Relaxed structures: RbH2SeI

The amount of Cl in RbH2SeI was varied, by putting it in place of one I atom in cells of 40 and 20 atoms. In each cell the atoms and the lattice relaxed.

RbH2SeI (Pmma), relaxed in rev-vdW-DF2 (CP2K):
{"group": "Pmma", "cell": {"a": 10.117, "b": 5.322, "c": 6.108}, "sites": [["H", "4k", 0.25, 0.2021, 0.4011], ["I", "2f", 0.25, 0.5, 0.0387], ["Rb", "2a", 0, 0, 0], ["Se", "2e", 0.25, 0, 0.5727]]}

Cl substituting for I in RbH2SeI (Pmma), 12.5% Cl, relaxed in r2SCAN (our DFT code) (doubtful):
{"group": "Fmm2", "cell": {"a": 20.174, "b": 20.75, "c": 12.686}, "sites": [["Cl", "4a", 0, 0, 0.9621], ["H", "8c", 0, 0.0678, 0.8042], ["H", "8c", 0, 0.0699, 0.2854], ["H", "8c", 0, 0.1702, 0.8022], ["H", "8c", 0, 0.1714, 0.2775], ["H", "16e", 0.2448, 0.0747, 0.2109], ["H", "16e", 0.246, 0.1764, 0.2111], ["I", "4a", 0, 0, 0.4749], ["I", "8b", 0.25, 0.25, 0.0258], ["I", "8c", 0, 0.2473, 0.4734], ["I", "8d", 0.2465, 0, 0.0264], ["Rb", "16e", 0.1181, 0.1191, 0.9841], ["Rb", "16e", 0.1266, 0.1245, 0.5086], ["Se", "8c", 0, 0.1184, 0.7218], ["Se", "8c", 0, 0.1185, 0.2002], ["Se", "16e", 0.2477, 0.1254, 0.2926]]}

Cl substituting for I in RbH2SeI (Pmma), 12.5% Cl, relaxed in PBEsol (our DFT code):
{"group": "Fmm2", "cell": {"a": 20.049, "b": 20.697, "c": 11.879}, "sites": [["Cl", "4a", 0, 0, 0.9643], ["H", "8c", 0, 0.0668, 0.8163], ["H", "8c", 0, 0.0708, 0.3008], ["H", "8c", 0, 0.1713, 0.8137], ["H", "8c", 0, 0.174, 0.295], ["H", "16e", 0.2465, 0.0737, 0.1972], ["H", "16e", 0.2473, 0.177, 0.1967], ["I", "4a", 0, 0, 0.4817], ["I", "8b", 0.25, 0.25, 0.018], ["I", "8c", 0, 0.2475, 0.4799], ["I", "8d", 0.2473, 0, 0.0177], ["Rb", "16e", 0.1188, 0.1196, 0.987], ["Rb", "16e", 0.1266, 0.1247, 0.5081], ["Se", "8c", 0, 0.1185, 0.7262], ["Se", "8c", 0, 0.1209, 0.209], ["Se", "16e", 0.2488, 0.1254, 0.2861]]}

Cl substituting for I in RbH2SeI (Pmma), 12.5% Cl, relaxed in HSE06 (our DFT code):
{"group": "Fmm2", "cell": {"a": 20.294, "b": 20.559, "c": 13.229}, "sites": [["Cl", "4a", 0, 0, 0.9504], ["H", "8c", 0, 0.0675, 0.7911], ["H", "8c", 0, 0.072, 0.2756], ["H", "8c", 0, 0.1705, 0.7868], ["H", "8c", 0, 0.1745, 0.2675], ["H", "16e", 0.2458, 0.0741, 0.2234], ["H", "16e", 0.2473, 0.1766, 0.2233], ["I", "4a", 0, 0, 0.4578], ["I", "8b", 0.25, 0.25, 0.0409], ["I", "8c", 0, 0.2487, 0.4575], ["I", "8d", 0.2472, 0, 0.0416], ["Rb", "16e", 0.1188, 0.1185, 0.9867], ["Rb", "16e", 0.1259, 0.1251, 0.5052], ["Se", "8c", 0, 0.1176, 0.711], ["Se", "8c", 0, 0.1209, 0.1938], ["Se", "16e", 0.2482, 0.1254, 0.3015]]}

Cl substituting for I in RbH2SeI (Pmma), 12.5% Cl, relaxed in rev-vdW-DF2 (CP2K):
{"group": "Fmm2", "cell": {"a": 20.13, "b": 20.761, "c": 12.365}, "sites": [["Cl", "4a", 0, 0, 0.9625], ["H", "8c", 0, 0.0673, 0.8085], ["H", "8c", 0, 0.0693, 0.2895], ["H", "8c", 0, 0.1714, 0.8046], ["H", "8c", 0, 0.1722, 0.2833], ["H", "16e", 0.2438, 0.0738, 0.2067], ["H", "16e", 0.2449, 0.1769, 0.2064], ["I", "4a", 0, 0, 0.4759], ["I", "8b", 0.25, 0.25, 0.0248], ["I", "8c", 0, 0.2469, 0.4741], ["I", "8d", 0.2468, 0, 0.0251], ["Rb", "16e", 0.1184, 0.1192, 0.9844], ["Rb", "16e", 0.1266, 0.1245, 0.5096], ["Se", "8c", 0, 0.1182, 0.7218], ["Se", "8c", 0, 0.119, 0.2015], ["Se", "16e", 0.2469, 0.1254, 0.2917]]}

Cl substituting for I in RbH2SeI (Pmma), 25% Cl, relaxed in r2SCAN (our DFT code) (doubtful):
{"group": "Amm2", "cell": {"a": 9.895, "b": 10.153, "c": 12.6}, "sites": [["Cl", "2b", 0.5, 0, 0.7045], ["H", "4d", 0, 0.1185, 0.4411], ["H", "4d", 0, 0.177, 0.9703], ["H", "4e", 0.5, 0.138, 0.0602], ["H", "4e", 0.5, 0.1543, 0.5421], ["I", "2a", 0, 0, 0.239], ["I", "2a", 0, 0, 0.8131], ["I", "2b", 0.5, 0, 0.2528], ["Rb", "8f", 0.2605, 0.2322, 0.7375], ["Se", "4d", 0, 0.203, 0.5368], ["Se", "4e", 0.5, 0.2313, 0.9698]]}

Cl substituting for I in RbH2SeI (Pmma), 25% Cl, relaxed in PBEsol (our DFT code):
{"group": "Amm2", "cell": {"a": 9.886, "b": 10.159, "c": 11.968}, "sites": [["Cl", "2b", 0.5, 0, 0.7029], ["H", "4d", 0, 0.1264, 0.4407], ["H", "4d", 0, 0.1645, 0.9551], ["H", "4e", 0.5, 0.142, 0.5547], ["H", "4e", 0.5, 0.1463, 0.0656], ["I", "2a", 0, 0, 0.2493], ["I", "2a", 0, 0, 0.7933], ["I", "2b", 0.5, 0, 0.2444], ["Rb", "8f", 0.2604, 0.2358, 0.7401], ["Se", "4d", 0, 0.2227, 0.5364], ["Se", "4e", 0.5, 0.246, 0.9723]]}

Cl substituting for I in RbH2SeI (Pmma), 25% Cl, relaxed in rev-vdW-DF2 (CP2K):
{"group": "Amm2", "cell": {"a": 9.836, "b": 10.166, "c": 12.253}, "sites": [["Cl", "2b", 0.5, 0, 0.7019], ["H", "4d", 0, 0.1144, 0.4324], ["H", "4d", 0, 0.1797, 0.9672], ["H", "4e", 0.5, 0.1318, 0.0664], ["H", "4e", 0.5, 0.1575, 0.5468], ["I", "2a", 0, 0, 0.2316], ["I", "2a", 0, 0, 0.8176], ["I", "2b", 0.5, 0, 0.2606], ["Rb", "8f", 0.2602, 0.2317, 0.7376], ["Se", "4d", 0, 0.1966, 0.5343], ["Se", "4e", 0.5, 0.226, 0.9717]]}
